Relaxed structures from a DFT study of SiH4 adsorbed on Sc/Si-terminated ScSi(010) (axes c < a < b)

They can include metastable forms and reference structures, such as a clean host or a free molecule. Learned potentials proposed many of the starting structures, and made any amorphous part.

A slab (H4Sc32Si33), relaxed in rev-vdW-DF2 with the first 32 atoms held:
69
Lattice="10.8048 0 0 -0.896 10.7675 0 0 0 25" pbc="T T F"
Sc 0.619 0.673 6
Sc 6.022 0.673 6
Sc 3.096 3.365 6
Sc 8.499 3.365 6
Sc 0.171 6.057 6
Sc 5.574 6.057 6
Sc 2.648 8.749 6
Sc 8.051 8.749 6
Si 3.321 0.673 6.562
Si 8.723 0.673 6.562
Si 0.395 3.365 6.562
Si 5.798 3.365 6.562
Si 2.873 6.057 6.562
Si 8.275 6.057 6.562
Si -0.053 8.749 6.562
Si 5.35 8.749 6.562
Si 4.559 2.019 8.182
Si 9.961 2.019 8.182
Si 1.634 4.711 8.182
Si 7.036 4.711 8.182
Si 4.111 7.403 8.182
Si 9.514 7.403 8.182
Si 1.186 10.095 8.182
Si 6.588 10.095 8.182
Sc 1.858 2.019 8.744
Sc 7.26 2.019 8.744
Sc 4.335 4.711 8.744
Sc 9.738 4.711 8.744
Sc 1.41 7.403 8.744
Sc 6.812 7.403 8.744
Sc 3.887 10.095 8.744
Sc 9.289 10.095 8.744
Sc 9.944 2.03 10.909
Sc 7.049 4.698 10.945
Sc 4.097 7.414 10.945
Sc 1.198 10.078 10.909
Sc 4.59 2.018 10.952
Sc 1.63 4.742 10.952
Sc 9.518 7.373 10.951
Sc 6.558 10.097 10.951
Si 1.907 2.072 11.433
Si 9.239 10.04 11.428
Si 7.269 2.001 11.538
Si 4.334 4.709 11.497
Si 9.754 4.701 11.543
Si 1.392 7.41 11.538
Si 6.808 7.399 11.486
Si 3.876 10.11 11.543
Si 0.615 0.669 12.765
Si 8.49 3.366 13.15
Si 2.65 8.741 13.15
Si 8.034 8.731 13.137
Si 6.031 0.671 13.232
Si 3.113 3.383 13.157
Si 0.169 6.067 13.231
Si 5.573 6.056 13.16
Sc 5.794 3.373 13.598
Sc 2.881 6.053 13.598
Sc 8.263 6.059 13.598
Sc 5.353 8.737 13.598
Sc 3.154 0.659 13.709
Sc 8.898 0.675 13.72
Sc 0.395 3.198 13.708
Sc -0.065 8.923 13.719
H 10.24 1.918 15.086
H 1.059 10.364 15.087
H 9.582 10.418 15.146
Si 0.785 0.855 15.303
H 0.751 0.819 16.822

A slab (H4Sc32Si33), relaxed in rev-vdW-DF2 with the first 32 atoms held:
69
Lattice="10.8048 0 0 -0.896 10.7675 0 0 0 25" pbc="T T F"
Sc 0.619 0.673 6
Sc 6.022 0.673 6
Sc 3.096 3.365 6
Sc 8.499 3.365 6
Sc 0.171 6.057 6
Sc 5.574 6.057 6
Sc 2.648 8.749 6
Sc 8.051 8.749 6
Si 3.321 0.673 6.562
Si 8.723 0.673 6.562
Si 0.395 3.365 6.562
Si 5.798 3.365 6.562
Si 2.873 6.057 6.562
Si 8.275 6.057 6.562
Si -0.053 8.749 6.562
Si 5.35 8.749 6.562
Si 4.559 2.019 8.182
Si 9.961 2.019 8.182
Si 1.634 4.711 8.182
Si 7.036 4.711 8.182
Si 4.111 7.403 8.182
Si 9.514 7.403 8.182
Si 1.186 10.095 8.182
Si 6.588 10.095 8.182
Sc 1.858 2.019 8.744
Sc 7.26 2.019 8.744
Sc 4.335 4.711 8.744
Sc 9.738 4.711 8.744
Sc 1.41 7.403 8.744
Sc 6.812 7.403 8.744
Sc 3.887 10.095 8.744
Sc 9.289 10.095 8.744
Sc 4.557 2.007 10.934
Sc 9.964 2.031 10.934
Sc 1.622 4.708 10.934
Sc 7.02 4.708 10.938
Sc 4.11 7.386 10.938
Sc 9.515 7.419 10.938
Sc 1.198 10.098 10.934
Sc 6.605 10.097 10.938
Si 1.858 2.019 11.488
Si 7.26 2.019 11.498
Si 4.327 4.702 11.484
Si 9.726 4.722 11.507
Si 1.41 7.403 11.498
Si 6.812 7.403 11.519
Si 3.899 10.084 11.507
Si 9.297 10.103 11.485
Si 0.623 0.677 13.15
Si 6.025 0.667 13.15
Si 3.093 3.361 13.15
Si 8.495 3.37 13.15
Si 5.535 6.015 13.154
Si 0.165 6.06 13.15
Si 2.654 8.745 13.15
Si 8.089 8.79 13.154
Sc 3.316 0.677 13.578
Sc 8.729 0.682 13.58
Sc 0.399 3.361 13.578
Sc 5.791 3.356 13.58
Sc 2.864 6.049 13.58
Sc 8.232 6.096 13.647
Sc 5.393 8.709 13.647
Sc -0.044 8.756 13.58
H 8.033 6.274 15.582
H 5.579 8.518 15.582
Si 6.806 7.396 15.739
H 5.989 6.504 16.634
H 7.619 8.284 16.642

A slab (H4Sc32Si33), relaxed in rev-vdW-DF2 with the first 32 atoms held:
69
Lattice="10.8048 0 0 -0.896 10.7675 0 0 0 25" pbc="T T F"
Sc 0.619 0.673 6
Sc 6.022 0.673 6
Sc 3.096 3.365 6
Sc 8.499 3.365 6
Sc 0.171 6.057 6
Sc 5.574 6.057 6
Sc 2.648 8.749 6
Sc 8.051 8.749 6
Si 3.321 0.673 6.562
Si 8.723 0.673 6.562
Si 0.395 3.365 6.562
Si 5.798 3.365 6.562
Si 2.873 6.057 6.562
Si 8.275 6.057 6.562
Si -0.053 8.749 6.562
Si 5.35 8.749 6.562
Si 4.559 2.019 8.182
Si 9.961 2.019 8.182
Si 1.634 4.711 8.182
Si 7.036 4.711 8.182
Si 4.111 7.403 8.182
Si 9.514 7.403 8.182
Si 1.186 10.095 8.182
Si 6.588 10.095 8.182
Sc 1.858 2.019 8.744
Sc 7.26 2.019 8.744
Sc 4.335 4.711 8.744
Sc 9.738 4.711 8.744
Sc 1.41 7.403 8.744
Sc 6.812 7.403 8.744
Sc 3.887 10.095 8.744
Sc 9.289 10.095 8.744
Sc 4.558 2.002 10.938
Sc 9.963 2.035 10.938
Sc 1.645 4.714 10.934
Sc 7.052 4.713 10.938
Sc 4.109 7.391 10.934
Sc 9.515 7.414 10.934
Sc 1.174 10.091 10.934
Sc 6.572 10.092 10.938
Si 1.858 2.019 11.498
Si 7.26 2.019 11.52
Si 4.346 4.7 11.507
Si 9.745 4.719 11.485
Si 1.41 7.402 11.489
Si 6.812 7.402 11.498
Si 3.879 10.086 11.484
Si 9.277 10.105 11.507
Si 2.645 8.745 13.15
Si 5.983 0.631 13.154
Si 0.613 0.676 13.15
Si 3.102 3.361 13.15
Si 8.537 3.406 13.155
Si 0.174 6.06 13.15
Si 5.577 6.051 13.15
Si 8.047 8.754 13.15
Sc 3.312 0.665 13.58
Sc 8.679 0.712 13.648
Sc 5.84 3.324 13.648
Sc 0.404 3.372 13.58
Sc 2.868 6.06 13.579
Sc 8.281 6.066 13.58
Sc -0.049 8.744 13.579
Sc 5.343 8.739 13.58
H 8.474 0.882 15.583
H 6.024 3.131 15.583
Si 7.248 2.006 15.738
H 6.428 1.112 16.628
H 8.06 2.89 16.646

A slab (H4Sc32Si33), relaxed in rev-vdW-DF2 with the first 32 atoms held:
69
Lattice="10.8048 0 0 -0.896 10.7675 0 0 0 25" pbc="T T F"
Sc 0.619 0.673 6
Sc 6.022 0.673 6
Sc 3.096 3.365 6
Sc 8.499 3.365 6
Sc 0.171 6.057 6
Sc 5.574 6.057 6
Sc 2.648 8.749 6
Sc 8.051 8.749 6
Si 3.321 0.673 6.562
Si 8.723 0.673 6.562
Si 0.395 3.365 6.562
Si 5.798 3.365 6.562
Si 2.873 6.057 6.562
Si 8.275 6.057 6.562
Si -0.053 8.749 6.562
Si 5.35 8.749 6.562
Si 4.559 2.019 8.182
Si 9.961 2.019 8.182
Si 1.634 4.711 8.182
Si 7.036 4.711 8.182
Si 4.111 7.403 8.182
Si 9.514 7.403 8.182
Si 1.186 10.095 8.182
Si 6.588 10.095 8.182
Sc 1.858 2.019 8.744
Sc 7.26 2.019 8.744
Sc 4.335 4.711 8.744
Sc 9.738 4.711 8.744
Sc 1.41 7.403 8.744
Sc 6.812 7.403 8.744
Sc 3.887 10.095 8.744
Sc 9.289 10.095 8.744
Sc 4.572 2.007 10.927
Sc 9.971 2.029 10.95
Sc 1.634 4.711 10.944
Sc 7.036 4.711 10.932
Sc 4.102 7.392 10.95
Sc 9.5 7.415 10.927
Sc 1.186 10.094 10.932
Sc 6.588 10.095 10.938
Si 1.868 2.016 11.503
Si 7.275 2.022 11.501
Si 4.339 4.701 11.503
Si 9.734 4.721 11.503
Si 1.4 7.405 11.504
Si 6.798 7.4 11.501
Si 3.886 10.08 11.501
Si 9.291 10.109 11.501
Si 3.128 3.336 13.12
Si 0.14 6.085 13.121
Si 0.627 0.687 13.153
Si 6.033 0.662 13.158
Si 8.512 3.373 13.153
Si 5.56 6.048 13.153
Si 2.642 8.734 13.153
Si 8.04 8.759 13.158
Sc 3.332 0.66 13.581
Sc 8.735 0.686 13.603
Sc 5.812 3.354 13.581
Sc 8.261 6.067 13.581
Sc 5.338 8.736 13.603
Sc -0.064 8.762 13.581
Sc 0.476 3.452 13.701
Sc 2.792 5.969 13.701
H 0.487 3.454 15.677
H 2.788 5.96 15.677
Si 1.639 4.706 15.873
H 2.528 3.889 16.769
H 0.753 5.519 16.777
